Relaxed point defects in BeZnSe2 (Pna21)

Each is one defect in a periodic cell, named by the atoms that it adds and removes. Nearby atoms may have rearranged, and its site needn't be the most stable one. Unless it was free, the lattice is the bulk crystal's, which may come from another functional.

Zn in place of one Se atom (Be16Se31Zn17, charge +2), loosely relaxed in r2SCAN:
64
Lattice="-6.5847 -7.6504 6.2827 6.5847 -7.6504 6.2827 -6.5847 7.6504 6.2827" pbc="T T T"
Se 0.65 -2.763 2.454
Be -0.512 -0.98 3.149
Se -3.704 -2.972 5.39
Se -0.439 -0.848 5.386
Se -3.927 -6.587 5.591
Se 2.65 -6.58 5.616
Se -0.639 -4.886 5.598
Se -3.935 1.075 5.604
Zn -6.023 -2.908 5.877
Be -6.052 -6.709 6.263
Be 0.522 -6.665 6.292
Be -2.766 -4.8 6.263
Be 3.785 -4.77 6.271
Zn 0.579 -2.875 6.302
Zn -2.7 -0.92 6.261
Be -6.065 0.972 6.268
Be -2.797 2.877 6.289
Zn -6.011 4.77 6.301
Se -6.1 -6.828 8.514
Se 0.449 -6.795 8.527
Se -2.85 -4.697 8.519
Se 3.709 -4.648 8.519
Se -6.111 0.827 8.528
Se -2.856 2.976 8.528
Se 0.655 -10.41 8.726
Se -2.648 -8.716 8.745
Se 3.945 -8.701 8.741
Se 0.631 -2.762 8.743
Se -2.647 -1.042 8.717
Zn -5.906 -2.749 8.782
Be -3.804 -10.515 9.423
Be 2.8 -10.509 9.398
Be -0.514 -8.605 9.395
Zn 2.702 -6.711 9.447
Zn -0.551 -4.783 9.449
Be -0.482 -0.952 9.434
Zn -7.16 2.903 9.442
Zn -3.854 -6.725 9.475
Zn -7.339 -5.056 9.498
Be -3.373 -2.893 9.545
Zn -3.85 0.973 9.483
Be -7.361 -0.588 9.559
Se -3.748 -10.629 11.666
Se -0.468 -8.475 11.67
Se -10.332 -2.976 11.681
Se -3.729 -2.966 11.682
Se -0.443 -0.852 11.67
Se -7.04 -0.838 11.682
Se -0.659 -12.572 11.878
Se -3.935 -6.583 11.893
Se -7.224 -4.885 11.882
Se -0.645 -4.892 11.886
Zn -2.741 -8.609 12.549
Be -6.061 -6.705 12.564
Be -2.77 -4.804 12.576
Zn -6.012 -2.881 12.571
Zn -9.331 -0.958 12.598
Zn -2.693 -0.918 12.593
Se -6.148 -6.804 14.805
Se -2.833 -4.675 14.809
Se -2.691 -8.72 15.004
Be -3.835 -10.514 15.744
Zn -3.904 -6.666 15.715
Zn -7.176 -4.777 15.679

Zn in place of one Se atom (Be16Se31Zn17, charge -2), relaxed in r2SCAN:
64
Lattice="-6.5847 -7.6504 6.2827 6.5847 -7.6504 6.2827 -6.5847 7.6504 6.2827" pbc="T T T"
Se 0.638 -2.808 2.453
Be -0.467 -0.919 3.109
Se -3.767 -3.003 5.374
Se -0.429 -0.846 5.37
Se -3.953 -6.575 5.627
Se 2.616 -6.645 5.575
Se -0.627 -4.908 5.602
Se -3.917 1.018 5.625
Be 3.767 -4.846 6.24
Be -2.71 2.846 6.25
Be -6.094 -6.731 6.338
Be 0.502 -6.7 6.327
Be -2.78 -4.756 6.284
Zn 0.582 -2.871 6.276
Zn -2.7 -1.032 6.298
Be -6.072 0.841 6.288
Zn -5.982 4.722 6.29
Zn -6.154 -3.127 6.607
Se -6.199 -6.731 8.538
Se -2.81 -4.656 8.539
Se 3.645 -4.686 8.473
Se -2.891 2.965 8.505
Se 0.485 -6.842 8.567
Se -6.158 0.605 8.558
Se 0.66 -10.433 8.722
Se 3.963 -8.734 8.744
Se 0.603 -2.785 8.731
Se -2.445 -1.008 8.747
Se -2.678 -8.702 8.763
Zn -5.505 -2.333 8.757
Zn -7.498 -3.46 9.011
Be -3.815 -10.519 9.412
Be 2.816 -10.543 9.444
Be -0.521 -8.639 9.438
Zn -3.966 -6.653 9.396
Be -0.385 -0.902 9.421
Zn -3.86 0.872 9.405
Zn -7.102 2.757 9.428
Zn 2.76 -6.74 9.478
Zn -0.585 -4.837 9.451
Be -3.557 -2.753 9.496
Be -7.335 -1.168 9.649
Se -10.319 -3.008 11.646
Se -3.739 -10.65 11.656
Se -0.43 -8.589 11.66
Se -7.231 -4.872 11.733
Se -3.667 -3 11.722
Se -0.402 -0.895 11.676
Se -0.73 -12.683 11.772
Se -7.082 -0.843 11.808
Se -3.927 -6.586 11.864
Se -0.605 -4.96 11.909
Be -6.09 -6.624 12.498
Zn -6.008 -2.947 12.531
Zn -2.685 -8.599 12.551
Be -2.743 -4.813 12.583
Zn -9.354 -0.959 12.612
Zn -2.679 -0.97 12.585
Se -6.109 -6.736 14.758
Se -2.785 -4.698 14.823
Se -2.799 -8.657 15.027
Be -3.878 -10.523 15.665
Zn -7.204 -4.77 15.668
Zn -3.926 -6.627 15.754

Zn in place of one Se atom (Be16Se31Zn17, charge -4), relaxed in r2SCAN:
64
Lattice="-6.5847 -7.6504 6.2827 6.5847 -7.6504 6.2827 -6.5847 7.6504 6.2827" pbc="T T T"
Se 0.671 -2.667 2.463
Be -0.487 -0.886 3.154
Se -3.746 -2.98 5.363
Se -0.41 -0.848 5.408
Se -3.953 -6.54 5.632
Se -0.612 -4.853 5.627
Se -3.945 1.043 5.661
Be 3.8 -4.861 6.218
Be 0.532 -6.7 6.323
Be -6.092 -6.628 6.297
Be -2.763 -4.737 6.288
Zn 0.607 -2.857 6.32
Zn -2.708 -1.002 6.319
Be -6.1 0.949 6.292
Zn -5.972 4.798 6.295
Be -2.771 2.856 6.422
Zn -6.024 -2.896 6.597
Se -6.161 -6.727 8.542
Se -2.764 -4.71 8.536
Se 3.784 -4.698 8.489
Se -6.275 1.024 8.491
Se 0.648 -10.357 8.644
Se 0.512 -6.794 8.561
Se -2.939 2.939 8.606
Se -2.395 -1.125 8.705
Se -2.654 -8.685 8.795
Se 3.96 -8.686 8.779
Se 0.718 -2.762 8.772
Zn -5.807 -2.496 8.831
Be -3.762 -10.531 9.412
Be 2.7 -10.485 9.428
Be -0.463 -8.631 9.429
Zn -3.896 -6.663 9.438
Zn -0.537 -4.788 9.436
Zn -7 -4.455 9.372
Be -3.676 -2.875 9.427
Be -7.198 -0.852 9.418
Be -0.375 -0.909 9.444
Zn 2.766 -6.662 9.5
Zn -7.152 2.998 9.461
Zn -4.673 -0.537 9.604
Zn -6.034 -2.937 11.143
Se -0.448 -8.488 11.65
Se -3.726 -10.639 11.682
Se -10.29 -2.987 11.682
Se -3.59 -3 11.736
Se -0.41 -0.817 11.7
Se -7.16 -0.734 11.738
Se -0.665 -12.531 11.828
Se -3.991 0.961 11.766
Se -3.931 -6.571 11.903
Se -0.607 -4.872 11.883
Se -7.311 -4.998 11.953
Zn -2.669 -8.597 12.592
Be -6.087 -6.665 12.613
Be -2.735 -4.784 12.624
Zn -2.721 -0.932 12.618
Zn -9.347 -0.923 12.65
Se -6.12 -6.716 14.849
Se -2.844 -4.634 14.857
Se -2.736 -8.666 15.036
Zn -7.235 -4.618 15.644
Be -3.745 -10.542 15.695
Zn -3.889 -6.657 15.748

Zn in place of one Se atom (Be16Se31Zn17, charge -1, atomic moments summing to 0.5 μB), relaxed in r2SCAN:
64
Lattice="-6.5847 -7.6504 6.2827 6.5847 -7.6504 6.2827 -6.5847 7.6504 6.2827" pbc="T T T"
Se 0.631 -2.81 2.458
Be -0.469 -0.911 3.095
Se -3.649 -3 5.308
Se -0.42 -0.841 5.36
Se -3.943 -6.58 5.606
Se 2.66 -6.611 5.602
Se -0.611 -4.916 5.58
Se -3.927 1.029 5.623
Be -6.077 -6.696 6.347
Be 0.53 -6.687 6.311
Be -2.75 -4.791 6.261
Be 3.821 -4.789 6.274
Zn -5.92 -2.921 6.305
Zn 0.575 -2.877 6.269
Zn -2.68 -0.99 6.28
Be -6.075 0.858 6.291
Be -2.772 2.854 6.29
Zn -6.011 4.753 6.301
Se 0.496 -6.831 8.547
Se -2.807 -4.705 8.513
Se 3.707 -4.656 8.515
Se -2.889 2.949 8.533
Se -6.195 -6.707 8.55
Zn -5.659 -2.53 8.599
Se -6.169 0.569 8.557
Se 0.666 -10.437 8.747
Se 3.965 -8.713 8.719
Se 0.579 -2.787 8.726
Se -2.553 -1.042 8.732
Se -2.67 -8.727 8.752
Be -3.822 -10.533 9.418
Be 2.842 -10.529 9.387
Be -0.515 -8.625 9.4
Zn -3.955 -6.7 9.39
Zn -0.579 -4.841 9.449
Be -3.592 -2.855 9.432
Be -0.458 -0.93 9.419
Zn -3.897 0.892 9.436
Zn -7.117 2.747 9.408
Zn 2.771 -6.703 9.458
Be -7.37 -1.198 9.605
Zn -7.51 -3.636 9.655
Se -0.456 -8.54 11.623
Se -3.741 -10.639 11.665
Se -10.337 -2.994 11.654
Se -3.71 -2.996 11.671
Se -0.411 -0.858 11.668
Se -7.066 -0.837 11.771
Se -0.645 -12.56 11.861
Se -3.928 -6.585 11.854
Se -7.246 -4.864 11.856
Se -0.611 -4.942 11.904
Zn -2.706 -8.601 12.548
Be -6.064 -6.67 12.514
Be -2.756 -4.808 12.553
Zn -6 -2.891 12.591
Zn -9.348 -0.957 12.606
Zn -2.679 -0.974 12.564
Se -6.15 -6.764 14.773
Se -2.8 -4.703 14.79
Se -2.81 -8.684 15.015
Be -3.904 -10.535 15.663
Zn -3.935 -6.64 15.731
Zn -7.198 -4.778 15.724

Zn in place of one Se atom (Be16Se31Zn17, charge -3, atomic moments summing to 0.5 μB), relaxed in r2SCAN:
64
Lattice="-6.5847 -7.6504 6.2827 6.5847 -7.6504 6.2827 -6.5847 7.6504 6.2827" pbc="T T T"
Se 0.67 -2.668 2.459
Be -0.492 -0.886 3.154
Se -3.753 -2.982 5.36
Se -0.417 -0.857 5.406
Se -3.942 -6.559 5.63
Se -0.626 -4.863 5.635
Se -3.957 1.046 5.647
Be 3.81 -4.857 6.209
Be 0.534 -6.7 6.322
Be -6.093 -6.631 6.289
Be -2.78 -4.739 6.287
Zn 0.603 -2.864 6.318
Zn -2.717 -0.99 6.285
Be -6.106 0.942 6.27
Zn -5.979 4.795 6.298
Be -2.786 2.851 6.425
Zn -6.02 -2.883 6.552
Se -6.159 -6.722 8.542
Se -2.829 -4.659 8.541
Se 3.776 -4.707 8.49
Se -6.247 1.026 8.489
Se 0.65 -10.36 8.627
Se 0.476 -6.771 8.56
Se -2.927 2.935 8.606
Se -2.385 -1.058 8.688
Se -2.649 -8.679 8.792
Se 3.952 -8.69 8.782
Se 0.712 -2.757 8.77
Zn -5.805 -2.529 8.829
Be -3.758 -10.533 9.405
Be 2.694 -10.491 9.42
Be -0.46 -8.635 9.417
Zn -3.895 -6.667 9.443
Zn -0.572 -4.758 9.436
Zn -7.05 -4.518 9.407
Zn 2.744 -6.672 9.489
Be -3.569 -2.765 9.487
Be -0.357 -0.898 9.456
Be -7.188 -0.737 9.479
Zn -7.143 3.013 9.479
Zn -4.634 -0.499 9.6
Zn -6.071 -2.98 11.196
Se -0.448 -8.5 11.645
Se -3.733 -10.647 11.675
Se -10.301 -2.997 11.68
Se -3.621 -2.994 11.73
Se -7.148 -0.762 11.73
Se -0.422 -0.824 11.705
Se -0.658 -12.53 11.821
Se -3.996 0.963 11.767
Se -3.923 -6.583 11.905
Se -0.62 -4.872 11.881
Se -7.319 -5.028 11.968
Zn -2.673 -8.617 12.573
Be -6.073 -6.691 12.62
Be -2.743 -4.794 12.615
Zn -2.73 -0.919 12.63
Zn -9.358 -0.947 12.65
Se -6.074 -6.73 14.857
Se -2.826 -4.636 14.852
Se -2.683 -8.704 15.028
Zn -7.217 -4.63 15.633
Be -3.75 -10.556 15.701
Zn -3.837 -6.669 15.75

Be in place of one Se atom (Be17Se31Zn16, charge +2), relaxed in r2SCAN:
64
Lattice="-6.5847 -7.6504 6.2827 6.5847 -7.6504 6.2827 -6.5847 7.6504 6.2827" pbc="T T T"
Se 0.642 -2.753 2.417
Be -0.677 -1.273 3.25
Se -3.737 -2.945 5.34
Se -0.43 -0.822 5.39
Se -3.89 -6.589 5.595
Se 2.644 -6.587 5.572
Se -0.66 -4.878 5.557
Se -3.978 1.073 5.557
Be 0.5 -6.687 6.248
Zn -5.977 4.721 6.243
Be 3.812 -4.828 6.289
Be -2.783 -4.734 6.256
Zn 0.655 -2.971 6.309
Zn -5.989 -2.813 6.254
Zn -2.805 -0.908 6.283
Be -6.114 0.964 6.267
Be -2.816 2.821 6.26
Se 0.436 -6.787 8.49
Se -2.885 -4.66 8.493
Se 3.922 -4.738 8.533
Se -6.137 0.831 8.511
Se -2.856 3.006 8.494
Se 0.588 -10.362 8.707
Se 3.927 -8.68 8.707
Se -2.803 -8.58 8.745
Se -5.924 -2.772 8.697
Se 0.682 -2.82 8.727
Se -2.627 -1.046 8.703
Zn -4.271 -6.537 9.189
Zn -6.829 -4.994 9.201
Be -3.805 -10.474 9.4
Be 2.74 -10.495 9.387
Be -0.594 -8.539 9.387
Zn 2.692 -6.652 9.4
Zn -0.616 -4.805 9.416
Be -3.798 -2.832 9.364
Be -7.112 -0.977 9.406
Be -0.51 -1.039 9.421
Zn -3.865 0.968 9.412
Zn -7.188 2.849 9.393
Be -6.044 -6.616 10.704
Se -3.716 -10.663 11.645
Se -0.486 -8.476 11.633
Se -10.291 -3.009 11.643
Se -3.736 -2.95 11.621
Se -7.053 -0.85 11.647
Se -0.446 -0.89 11.667
Se -0.631 -12.511 11.873
Se -4.015 -6.598 11.878
Se -7.174 -4.94 11.879
Se -0.686 -4.896 11.859
Be 0.552 -14.304 11.961
Be -2.809 -4.727 12.534
Zn -2.728 -0.931 12.537
Zn -2.719 -8.659 12.554
Zn -5.963 -2.824 12.552
Zn -9.291 -1.005 12.594
Be -6.023 -6.596 12.874
Se -2.874 -4.652 14.777
Se -2.646 -8.734 14.988
Se -6.134 -6.811 14.976
Be -3.724 -10.572 15.683
Zn -3.788 -6.709 15.699
Zn -7.202 -4.707 15.695

Be in place of one Se atom (Be17Se31Zn16, charge +4), relaxed in r2SCAN:
64
Lattice="-6.5847 -7.6504 6.2827 6.5847 -7.6504 6.2827 -6.5847 7.6504 6.2827" pbc="T T T"
Se 0.669 -2.77 2.402
Be -0.468 -0.988 3.101
Se -3.654 -2.965 5.277
Se -0.395 -0.814 5.331
Se -3.919 -6.53 5.511
Se -0.599 -4.913 5.535
Se -3.907 1.041 5.525
Se 2.69 -6.59 5.563
Be -6.042 -6.711 6.2
Be 0.566 -6.684 6.242
Be -2.717 -4.775 6.189
Be 3.81 -4.766 6.207
Zn 0.596 -2.873 6.247
Zn -2.648 -0.937 6.194
Be -6.043 0.976 6.197
Be -2.805 2.803 6.186
Zn -6.01 4.769 6.258
Se -2.827 -4.667 8.445
Se -6.085 -6.834 8.452
Se 0.469 -6.788 8.457
Se 3.722 -4.653 8.459
Se -6.088 0.798 8.462
Se -2.845 2.938 8.5
Se -2.578 -1.059 8.648
Se -2.648 -8.697 8.684
Se 3.987 -8.696 8.67
Se 0.686 -2.76 8.691
Be 2.987 -10.528 9.329
Be -0.474 -8.557 9.331
Be -3.839 -10.523 9.421
Zn 2.712 -6.723 9.363
Zn -3.912 -6.568 9.445
Zn -0.517 -4.768 9.383
Be -0.434 -0.962 9.374
Zn -7.1 2.879 9.386
Zn -7.418 -5.186 9.488
Be -3.264 -2.886 9.523
Be -7.343 -0.57 9.527
Zn -3.896 0.785 9.472
Se -3.722 -10.624 11.628
Se -0.426 -8.473 11.574
Se -10.286 -2.968 11.645
Se -3.771 -2.966 11.635
Se -6.932 -0.954 11.645
Se -0.405 -0.858 11.607
Se -0.626 -12.557 11.841
Se -3.879 -6.592 11.838
Se -0.618 -4.885 11.816
Se -7.111 -4.765 11.844
Zn 0.609 -10.553 11.932
Be -5.857 -2.855 12.335
Zn -9.331 -0.825 12.441
Zn -2.68 -8.623 12.493
Be -5.994 -6.69 12.525
Be -2.738 -4.794 12.511
Zn -2.649 -0.936 12.526
Zn -8.19 -2.901 13.633
Se -6.086 -6.821 14.741
Se -2.772 -4.69 14.734
Se -5.944 -2.771 14.749
Se -2.635 -8.724 14.952
Zn -3.846 -6.67 15.632
Be -3.784 -10.505 15.667
Zn -7.102 -4.874 15.686

Be in place of one Se atom (Be17Se31Zn16, charge -2), loosely relaxed in r2SCAN:
64
Lattice="-6.5847 -7.6504 6.2827 6.5847 -7.6504 6.2827 -6.5847 7.6504 6.2827" pbc="T T T"
Se 0.589 -2.862 2.485
Be -0.555 -1.014 3.152
Se -3.777 -2.959 5.347
Se -0.462 -0.853 5.407
Se -3.967 -6.589 5.609
Se 2.615 -6.562 5.632
Se -0.691 -4.919 5.628
Se -3.957 1.063 5.602
Be -2.866 -4.75 6.249
Be 0.454 -6.757 6.322
Be -6.111 -6.68 6.326
Be 3.811 -4.774 6.311
Zn 0.545 -2.895 6.294
Zn -2.746 -0.977 6.295
Be -6.091 0.934 6.263
Be -2.799 2.877 6.295
Zn -6.017 4.776 6.312
Zn -6.029 -2.672 6.641
Se -6.244 -6.879 8.548
Se -3.175 -4.532 8.507
Se -6.089 0.651 8.492
Se -2.846 3.029 8.547
Se 0.354 -6.747 8.574
Se 3.748 -4.673 8.555
Be -5.249 -3.448 8.568
Se -2.708 -8.684 8.733
Se 0.558 -2.776 8.748
Se 0.615 -10.398 8.765
Se 3.884 -8.708 8.776
Be -5.854 -1.622 8.827
Se -2.541 -0.918 8.762
Be -3.845 -10.499 9.434
Be 2.761 -10.526 9.426
Be -0.57 -8.598 9.437
Zn -4.003 -6.695 9.415
Zn 2.679 -6.65 9.439
Zn -0.753 -4.717 9.439
Zn -6.996 -4.434 9.39
Be -0.455 -0.895 9.441
Zn -3.873 1.027 9.455
Zn -7.179 2.704 9.459
Be -3.885 -2.404 9.651
Se -3.776 -10.624 11.676
Se -0.525 -8.475 11.652
Se -10.358 -2.97 11.672
Se -7.006 -0.874 11.656
Se -0.455 -0.842 11.689
Se -3.72 -2.93 11.794
Se -0.644 -12.494 11.927
Se -3.976 -6.557 11.87
Se -7.28 -4.888 11.905
Se -0.678 -4.886 11.886
Zn -9.236 -0.94 12.539
Zn -2.786 -8.584 12.64
Be -6.111 -6.652 12.576
Be -2.794 -4.782 12.597
Zn -6.058 -2.867 12.596
Zn -2.715 -0.9 12.631
Se -6.111 -6.753 14.827
Se -2.851 -4.715 14.838
Se -2.689 -8.79 15.02
Be -3.852 -10.527 15.669
Zn -3.84 -6.806 15.721
Zn -7.168 -4.759 15.797

Be in place of one Se atom (Be17Se31Zn16, charge -4), relaxed in r2SCAN:
64
Lattice="-6.5847 -7.6504 6.2827 6.5847 -7.6504 6.2827 -6.5847 7.6504 6.2827" pbc="T T T"
Se 0.64 -2.757 2.493
Be -0.518 -0.952 3.172
Se -3.78 -3.008 5.407
Se -0.448 -0.858 5.432
Se -3.955 -6.582 5.642
Se 2.622 -6.624 5.621
Se -0.636 -4.873 5.649
Se -3.947 1.025 5.66
Be -6.098 -6.694 6.311
Be 0.485 -6.702 6.345
Be -2.791 -4.761 6.317
Be 3.794 -4.83 6.298
Zn 0.57 -2.864 6.342
Zn -2.742 -1.029 6.346
Be -6.086 0.897 6.33
Be -2.728 2.825 6.33
Zn -5.997 4.757 6.315
Zn -6.059 -2.976 6.757
Se -6.17 -6.836 8.534
Se 3.723 -4.696 8.526
Se 0.472 -6.823 8.588
Se -2.811 -4.674 8.564
Se -6.176 0.859 8.576
Se -2.887 2.963 8.585
Se 0.645 -10.392 8.671
Se -2.67 -8.723 8.81
Se 3.929 -8.724 8.8
Se 0.65 -2.773 8.794
Be -5.809 -2.539 8.783
Se -2.577 -1.071 8.783
Zn -6.913 -4.37 8.997
Zn -3.917 -6.667 9.434
Zn -3.9 0.879 9.441
Be -3.817 -10.524 9.473
Be 2.692 -10.529 9.47
Be -0.477 -8.675 9.472
Zn 2.744 -6.679 9.492
Zn -0.587 -4.82 9.475
Be -3.883 -2.863 9.451
Be -7.07 -1.054 9.488
Be -0.482 -0.933 9.452
Zn -7.16 2.866 9.468
Zn -6.008 -2.94 10.817
Se -3.746 -10.633 11.719
Se -0.442 -8.534 11.693
Se -10.313 -2.997 11.705
Se -0.436 -0.862 11.704
Se -0.681 -12.582 11.841
Se -3.634 -2.999 11.755
Se -7.092 -0.778 11.771
Se -3.951 -6.587 11.905
Se -7.274 -4.943 11.937
Se -0.622 -4.926 11.933
Zn -2.667 -8.581 12.616
Be -6.123 -6.638 12.601
Be -2.774 -4.789 12.623
Zn -2.724 -0.984 12.634
Zn -9.294 -0.948 12.648
Se -6.135 -6.78 14.855
Se -2.848 -4.685 14.868
Se -2.67 -8.701 15.062
Be -3.777 -10.533 15.711
Zn -7.142 -4.679 15.693
Zn -3.88 -6.721 15.753

Be in place of one Se atom (Be17Se31Zn16, charge +1, atomic moments summing to 0.6 μB), loosely relaxed in r2SCAN:
64
Lattice="-6.5847 -7.6504 6.2827 6.5847 -7.6504 6.2827 -6.5847 7.6504 6.2827" pbc="T T T"
Se 0.684 -2.768 2.422
Se -2.511 -0.985 2.444
Be -0.352 -0.981 3.147
Se -3.726 -2.953 5.37
Se -0.442 -0.775 5.404
Se -3.901 -6.591 5.585
Se 2.639 -6.574 5.583
Se -0.663 -4.861 5.573
Se -3.968 1.088 5.573
Be 0.498 -6.67 6.26
Be 3.793 -4.795 6.283
Be -2.79 -4.75 6.302
Zn 0.63 -2.916 6.284
Zn -5.987 -2.818 6.301
Zn -2.794 -0.905 6.286
Be -6.109 0.975 6.261
Be -2.809 2.857 6.295
Zn -5.987 4.742 6.26
Se 0.458 -6.786 8.504
Se -2.976 -4.791 8.532
Se 3.804 -4.683 8.518
Se -6.141 0.841 8.506
Se -2.85 2.94 8.534
Se 0.692 -10.349 8.744
Se -2.639 -8.748 8.695
Se -5.976 -2.799 8.735
Se 0.62 -2.806 8.715
Se -2.657 -1.104 8.71
Zn -4.26 -6.933 9.116
Be -3.775 -10.539 9.389
Be 2.85 -10.457 9.412
Be -0.507 -8.572 9.405
Zn 2.732 -6.675 9.408
Zn -7.048 -4.971 9.355
Zn -0.677 -4.819 9.399
Be -3.841 -2.909 9.386
Be -7.112 -0.973 9.391
Be -0.535 -1.016 9.409
Zn -3.879 0.909 9.427
Zn -7.163 2.875 9.402
Be -6.04 -6.721 10.458
Se -3.727 -10.635 11.638
Se -10.324 -2.998 11.631
Se -3.748 -2.94 11.648
Se -7.043 -0.825 11.636
Se -0.485 -8.479 11.654
Se -0.461 -0.875 11.657
Se -4.039 -6.55 11.842
Se -0.636 -12.499 11.875
Se -0.686 -4.881 11.853
Be 0.539 -14.297 11.979
Se -7.229 -4.84 11.985
Zn -2.762 -8.59 12.529
Be -2.817 -4.729 12.538
Zn -9.282 -1.011 12.547
Zn -5.991 -2.803 12.59
Zn -2.734 -0.919 12.574
Be -6.073 -6.592 12.78
Se -2.846 -4.642 14.789
Se -6.145 -6.803 14.928
Se -2.666 -8.72 14.977
Be -3.798 -10.542 15.667
Zn -3.814 -6.696 15.679
Zn -7.163 -4.689 15.682

Be in place of one Se atom (Be17Se31Zn16, charge +3, atomic moments summing to 0.6 μB), relaxed in r2SCAN:
64
Lattice="-6.5847 -7.6504 6.2827 6.5847 -7.6504 6.2827 -6.5847 7.6504 6.2827" pbc="T T T"
Se 0.674 -2.776 2.392
Be -0.461 -0.989 3.089
Se -3.634 -2.963 5.308
Se -0.401 -0.835 5.327
Se -3.911 -6.54 5.509
Se -0.603 -4.91 5.534
Se -3.901 1.062 5.528
Se 2.69 -6.593 5.572
Be -6.034 -6.717 6.188
Be 0.564 -6.682 6.231
Be -2.721 -4.781 6.207
Be 3.814 -4.77 6.203
Zn 0.593 -2.879 6.242
Zn -2.657 -0.92 6.213
Be -6.041 0.981 6.191
Be -2.763 2.84 6.187
Zn -6.005 4.765 6.242
Se -6.069 -6.848 8.434
Se -6.082 0.807 8.449
Se 0.474 -6.79 8.456
Se -2.839 -4.667 8.467
Se 3.729 -4.653 8.451
Se -2.85 2.919 8.502
Se -2.653 -8.665 8.697
Se 3.999 -8.694 8.679
Se 0.673 -2.759 8.679
Se -2.598 -1.058 8.669
Be 2.944 -10.516 9.345
Be -0.465 -8.574 9.326
Be -3.819 -10.517 9.399
Zn 2.716 -6.722 9.367
Zn -0.52 -4.772 9.38
Be -0.448 -0.957 9.368
Zn -7.099 2.878 9.382
Zn -3.887 -6.616 9.455
Zn -7.409 -5.217 9.475
Be -7.344 -0.548 9.514
Zn -3.88 0.842 9.47
Be -3.274 -2.887 9.552
Se -3.721 -10.627 11.62
Se -0.423 -8.478 11.578
Se -10.317 -2.972 11.611
Se -6.929 -0.913 11.615
Se -0.42 -0.861 11.603
Se -3.82 -2.966 11.656
Se -0.623 -12.562 11.829
Se -0.634 -4.884 11.813
Se -7.098 -4.823 11.808
Zn 0.623 -10.562 11.911
Se -3.882 -6.585 11.854
Be -5.954 -2.867 12.4
Zn -9.314 -0.862 12.444
Zn -2.683 -8.619 12.488
Be -6 -6.706 12.508
Be -2.756 -4.781 12.525
Zn -2.668 -0.948 12.534
Zn -8.145 -2.888 13.618
Se -6.094 -6.815 14.738
Se -2.769 -4.681 14.75
Se -5.842 -2.767 14.823
Se -2.638 -8.725 14.945
Zn -3.848 -6.667 15.629
Be -3.8 -10.509 15.663
Zn -7.102 -4.834 15.659

Be in place of one Se atom (Be17Se31Zn16, charge -1, atomic moments summing to 0.6 μB), loosely relaxed in r2SCAN:
64
Lattice="-6.5847 -7.6504 6.2827 6.5847 -7.6504 6.2827 -6.5847 7.6504 6.2827" pbc="T T T"
Se 0.593 -2.823 2.47
Be -0.556 -0.989 3.156
Se -3.824 -2.958 5.388
Se -0.467 -0.859 5.401
Se -3.943 -6.597 5.601
Se 2.614 -6.579 5.606
Se -3.949 1.068 5.594
Se -0.705 -4.915 5.65
Be -2.767 2.879 6.245
Be -6.092 -6.719 6.289
Be 0.481 -6.731 6.303
Be 3.771 -4.788 6.267
Be -2.883 -4.733 6.282
Zn 0.563 -2.896 6.278
Zn -2.751 -0.973 6.284
Be -6.074 0.883 6.281
Zn -6.013 4.749 6.301
Zn -6.144 -2.964 6.586
Se -6.222 -6.856 8.517
Se 3.71 -4.676 8.507
Se -3.221 -4.454 8.549
Se -6.085 0.721 8.54
Se -2.83 3.063 8.492
Se 0.347 -6.756 8.561
Se -2.68 -8.654 8.709
Be -5.358 -3.224 8.663
Se 0.559 -2.776 8.73
Se 0.619 -10.407 8.774
Se 3.888 -8.703 8.783
Se -2.555 -0.898 8.753
Zn -7.08 -4.543 9.194
Be -3.836 -10.468 9.4
Be 2.757 -10.524 9.447
Zn -3.98 -6.663 9.419
Zn 2.667 -6.661 9.431
Zn -0.763 -4.714 9.438
Be -0.458 -0.902 9.421
Zn -3.839 1.077 9.424
Be -0.554 -8.61 9.465
Be -6.062 -1.342 9.517
Zn -7.17 2.76 9.478
Be -3.842 -2.364 9.721
Se -3.763 -10.622 11.642
Se -10.352 -2.982 11.639
Se -6.941 -0.92 11.625
Se -0.481 -8.566 11.71
Se -0.439 -0.87 11.673
Se -0.698 -12.595 11.847
Se -7.242 -4.89 11.803
Se -3.701 -2.937 11.831
Se -3.947 -6.572 11.868
Se -0.656 -4.931 11.89
Be -6.091 -6.665 12.539
Zn -9.263 -0.972 12.503
Zn -2.76 -8.604 12.635
Be -2.764 -4.802 12.608
Zn -6.031 -2.934 12.63
Zn -2.685 -0.893 12.642
Se -6.09 -6.773 14.794
Se -2.839 -4.696 14.847
Se -2.648 -8.792 15.025
Be -3.853 -10.513 15.649
Zn -3.812 -6.792 15.701
Zn -7.166 -4.785 15.719
